Relaxed surfaces of ThBi2 (Pnma)

Miller indices refer to the conventional cell with roughly a = 8.1 Å, b = 4.5 Å, c = 10.8 Å. A slab's termination, or an adsorbate's site, needn't be the most stable one. Unless it was free, the lattice is the bulk crystal's, which may come from another functional.

A (210) slab (32 Bi and 16 Th atoms), relaxed in r2SCAN:
48
Lattice="10.8114 0 0 0 12.0162 0 0 0 25.6678" pbc="T T F"
Bi 4.986 5.474 8.032
Bi 0.419 11.482 8.032
Bi 8.91 5.623 8.107
Bi 7.307 11.631 8.107
Th 6.962 2.93 8.206
Th 9.255 8.938 8.206
Bi 10.351 2.508 8.274
Bi 5.866 8.516 8.274
Bi 3.679 2.331 8.558
Bi 1.726 8.339 8.558
Th 1.797 5.063 9.015
Th 3.609 11.071 9.015
Th 9.273 0.289 10.732
Th 6.944 6.297 10.732
Bi 0.509 2.873 11.2
Bi 4.897 8.881 11.2
Bi 7.203 3.004 11.307
Bi 10.256 5.816 11.313
Bi 9.014 9.012 11.307
Bi 5.961 11.824 11.313
Bi 3.624 5.662 11.626
Bi 1.782 11.671 11.626
Th 3.811 2.339 11.838
Th 1.594 8.347 11.838
Th 9.217 3.669 13.83
Th 7 9.678 13.83
Bi 9.03 0.346 14.042
Bi 7.188 6.354 14.042
Bi 4.851 0.192 14.354
Bi 1.798 3.004 14.361
Bi 0.555 6.2 14.354
Bi 3.608 9.012 14.361
Bi 5.915 3.136 14.468
Bi 10.302 9.144 14.468
Th 3.868 5.719 14.936
Th 1.538 11.727 14.936
Th 7.203 0.945 16.652
Th 9.015 6.953 16.652
Bi 9.085 3.678 17.109
Bi 7.132 9.686 17.109
Bi 4.946 3.501 17.394
Bi 0.46 9.509 17.394
Th 1.557 3.079 17.462
Th 3.849 9.087 17.462
Bi 3.505 0.385 17.561
Bi 10.392 0.534 17.636
Bi 1.901 6.393 17.561
Bi 5.825 6.542 17.636

A (101) slab (16 Bi and 8 Th atoms), relaxed in r2SCAN:
24
Lattice="4.4683 0 0 0 13.469 0 0 0 27.6964" pbc="T T F"
Bi 3.351 6.861 7.913
Th 1.117 4.592 8.155
Bi 1.117 1.204 9.004
Bi 3.351 11.034 9.419
Th 1.117 8.345 9.91
Bi 3.351 3.218 10.133
Bi 1.117 5.324 11.196
Th 3.351 0.3 11.504
Bi 1.117 11.215 11.592
Bi 3.351 7.777 12.287
Bi 1.117 1.849 13.432
Th 3.351 4.376 13.417
Th 1.117 9.093 14.28
Bi 3.351 11.62 14.265
Bi 1.117 5.692 15.41
Bi 3.351 2.254 16.105
Th 1.117 13.169 16.192
Bi 3.351 8.145 16.5
Bi 1.117 10.251 17.563
Th 3.351 5.124 17.786
Bi 1.117 2.435 18.278
Bi 3.351 12.265 18.692
Th 3.351 8.877 19.542
Bi 1.117 6.608 19.784

A (102) slab (24 Bi and 12 Th atoms), relaxed in r2SCAN with the first 14 atoms held:
36
Lattice="4.4683 0 0 0 19.3647 0 0 0 28.8021" pbc="T T F"
Bi 1.117 5.952 12.023
Bi 3.351 8.599 12.295
Bi 1.117 10.765 12.523
Bi 3.351 13.412 12.795
Bi 3.351 17.795 13.476
Bi 3.351 2.819 13.691
Th 1.117 15.374 14.253
Th 3.351 6.145 14.558
Th 1.117 0.519 14.744
Th 3.351 10.655 15.05
Bi 1.117 3.846 15.611
Bi 1.117 8.234 15.826
Bi 1.117 12.617 16.507
Bi 3.351 15.264 16.78
Bi 1.117 4.111 7.828
Bi 3.351 1.866 8.002
Bi 3.351 6.675 8.396
Bi 3.351 15.766 8.975
Bi 3.351 11.085 9.073
Th 1.117 8.649 9.732
Th 1.117 13.122 10.266
Th 3.351 18.999 10.329
Th 3.351 4.085 10.454
Bi 1.117 16.477 10.984
Bi 1.117 1.704 11.416
Bi 1.117 17.401 16.991
Bi 3.351 0.67 17.189
Bi 3.351 9.666 18.361
Th 1.117 2.427 18.719
Th 1.117 7.168 18.842
Bi 3.351 4.901 18.92
Th 3.351 12.961 19.067
Th 3.351 17.424 19.56
Bi 1.117 14.958 20.257
Bi 1.117 10.202 20.381
Bi 1.117 0.076 20.754

A (001) slab (8 Bi and 4 Th atoms), relaxed in r2SCAN with the first 4 atoms held:
12
Lattice="4.4683 0 0 0 8.0328 0 0 0 25.2936" pbc="T T F"
Bi 3.351 3.31 11.964
Th 1.117 5.751 12.078
Bi 1.117 0.962 13.216
Bi 3.351 7.071 14.236
Bi 3.351 2.909 7.81
Bi 1.117 4.911 8.645
Th 1.117 1.743 10.006
Bi 3.351 7.258 10.212
Th 3.351 2.224 15.485
Bi 1.117 4.523 16.134
Th 3.351 6.517 17.303
Bi 1.117 0.724 17.445
